Crystal record: MnPt7Si2 (I4/mmm)

The starting structure is a guess, made by putting other elements into another crystal's structure, and relaxing or resizing it with learned potentials.

PBEsol: plane-wave DFT (VASP), gave the structure
PET-OMat-S: machine-learned potential, relaxed for itself

Computing times, on virtual CPUs of a shared Intel Xeon server
Method | k-points | One run
PBEsol (VASP) | 8×8×8 | not given
r2SCAN (VASP) | 8×8×8 | not given
PET-OMat-S | n/a | under 1 s on 1 CPU
PBEsol+DMFT (w2dynamics) | 10×10×10 | 11 min on 8 CPUs
One run is the wall time to compute the 10-atom cell from scratch, at fixed geometry with those k-points, plus any analysis of its bands, orbitals and charges, which differs between methods. DMFT's k-points and times are for primitive cells, which can have fewer atoms, and one run covers its bands and all the iterations of its loop.

The formation energy's elemental references include antiferromagnetic fcc Mn. The density of states is a broadened average over interpolated bands, and can be 20% or more from the value at the Fermi level itself. The spins were started parallel, and another order may lie lower. The k-mesh alone can make changes of about 3% in the density of states, so its trend here is hardly resolved.

The crystal is tetragonal (I4/mmm). Its primitive cell in POSCAR format:
MnPt7Si2
1.0
0 0 -3.9294
0 -3.9294 0
-9.7276 1.9647 -1.9647
Si Mn Pt
2 1 7
Direct
0.3259 0.6741 0.3483
0.6741 0.3259 0.6517
0 0 0
0.5 0.5 0
0.75 0.75 0.5
0.25 0.25 0.5
0.6011 0.8989 0.7977
0.3989 0.1011 0.2023
0.1011 0.3989 0.7977
0.8989 0.6011 0.2023

At 0 K, PET-OMat-S finds no imaginary vibration in a supercell of 40 atoms.

Formation energy (eV/atom): PBEsol gives −0.579, PET-OMat-S gives −0.590
Spin moment per atom (μB): PBEsol gives 0.42
Volume per atom (Å³): PBEsol gives 15.02, PET-OMat-S gives 15.55
Bulk modulus (GPa): PET-OMat-S gives 199
Density of states at E_F (states/eV per atom): PBEsol gives 0.44

It has no band gap in PBEsol, and the states at the Fermi level are mainly Pt d. Dynamical mean-field theory (PBEsol+DMFT in w2dynamics; U = 6 eV and J = 0.76 eV on Mn d) describes the paramagnet at 600 K. Such results depend on U and J. The paramagnet is a metal whose carriers scatter off the localised d electrons of Mn, so no mass enhancement is given. It has unscreened d moments of up to 4.0 μB.